Relaxed crystal structures

KBiF4 (I41/amd), relaxed in PBE:
{"group": "I4_1/amd", "origin": 2, "cell": {"a": 5.998, "c": 11.305}, "sites": [["K", "4a", 0, 0.75, 0.125], ["Bi", "4b", 0, 0.25, 0.375], ["F", "16f", 0.2871, 0, 0]]}

KYbF3 (Pnma), relaxed in PBE:
{"group": "Pnma", "cell": {"a": 6.439, "b": 8.992, "c": 6.331}, "sites": [["K", "4c", 0.0378, 0.25, 0.9897], ["Yb", "4b", 0, 0, 0.5], ["F", "4c", 0.4652, 0.25, 0.0882], ["F", "8d", 0.2892, 0.0477, 0.7095]]}

KLu2F7 (Cmmm), relaxed in PBE:
{"group": "Cmmm", "cell": {"a": 6.955, "b": 11.222, "c": 4.302}, "sites": [["K", "2c", 0.5, 0, 0.5], ["Lu", "4i", 0, 0.1933, 0], ["F", "2a", 0, 0, 0], ["F", "4j", 0, 0.2054, 0.5], ["F", "8p", 0.3111, 0.1447, 0]]}

KPbLuF6 (P-6), relaxed in PBE:
{"group": "P-6", "cell": {"a": 6.506, "c": 3.582}, "sites": [["Lu", "1a", 0, 0, 0], ["K", "1d", "1/3", "2/3", 0.5], ["Pb", "1f", "2/3", "1/3", 0.5], ["F", "3j", 0.6579, 0.0327, 0], ["F", "3k", 0.2252, -0.0075, 0.5]]}

K2HfF6 (Cmcm), relaxed in PBE:
{"group": "Cmcm", "cell": {"a": 6.672, "b": 11.776, "c": 6.954}, "sites": [["Hf", "4c", 0, 0.0513, 0.25], ["K", "8f", 0, 0.3433, 0.0016], ["F", "8f", 0, 0.9021, 0.0451], ["F", "8g", 0.1888, 0.1955, 0.25], ["F", "8g", 0.2885, -0.0089, 0.25]]}

KPbLuF6 (Cmc21), relaxed in PBE:
{"group": "Cmc2_1", "cell": {"a": 6.889, "b": 11.227, "c": 7.291}, "sites": [["Lu", "4a", 0, 0.0391, 0.25], ["Pb", "4a", 0, 0.3357, 0.0558], ["K", "4a", 0, 0.3407, 0.5371], ["F", "4a", 0, 0.8947, 0.0368], ["F", "4a", 0, 0.8864, 0.4588], ["F", "8b", 0.19, 0.2129, 0.2462], ["F", "8b", 0.3047, 0.9808, 0.2401]]}

KPbLuF6 (Amm2), relaxed in PBE:
{"group": "Amm2", "cell": {"a": 7.141, "b": 6.737, "c": 11.371}, "sites": [["Lu", "2a", 0, 0, 0.045], ["Lu", "2b", 0.5, 0, 0.9594], ["Pb", "4c", 0.2499, 0, 0.3365], ["K", "4c", 0.252, 0, 0.6582], ["F", "4c", 0.2104, 0, 0.8974], ["F", "4c", 0.2918, 0, 0.1185], ["F", "4d", 0, 0.1911, 0.2223], ["F", "4e", 0.5, 0.2244, 0.7937], ["F", "4d", 0, 0.3076, 0.9886], ["F", "4e", 0.5, 0.3052, 0.0141]]}

KPbLuF6 (P31c), relaxed in PBE:
{"group": "P31c", "cell": {"a": 6.462, "c": 7.204}, "sites": [["Lu", "2a", 0, 0, 0], ["K", "2b", "1/3", "2/3", 0.2619], ["Pb", "2b", "1/3", "2/3", 0.7677], ["F", "6c", 0.6348, 0.9872, -0.0013], ["F", "6c", 0.2349, 0.0093, 0.2493]]}

KPbBiF6 (P-6), relaxed in PBE:
{"group": "P-6", "cell": {"a": 6.602, "c": 3.754}, "sites": [["Bi", "1a", 0, 0, 0], ["K", "1d", "1/3", "2/3", 0.5], ["Pb", "1f", "2/3", "1/3", 0.5], ["F", "3j", 0.6476, 0.0374, 0], ["F", "3k", 0.2359, -0.0044, 0.5]]}

KBi2OF5 (Cccm), relaxed in PBE:
{"group": "Cccm", "cell": {"a": 5.74, "b": 18.232, "c": 5.729}, "sites": [["K", "4f", 0.25, 0.75, 0], ["Bi", "8l", 0.2275, 0.0781, 0], ["O", "4a", 0, 0, 0.25], ["F", "4b", 0, 0.5, 0.25], ["F", "8h", 0, 0.1526, 0.25], ["F", "8h", 0, 0.6477, 0.25]]}

KPb2F5 (I4/mcm), relaxed in PBE:
{"group": "I4/mcm", "cell": {"a": 7.142, "c": 12.165}, "sites": [["K", "4a", 0, 0, 0.25], ["Pb", "8h", 0.1659, 0.6659, 0], ["F", "4c", 0, 0, 0], ["F", "16l", 0.1644, 0.6644, 0.3747]]}
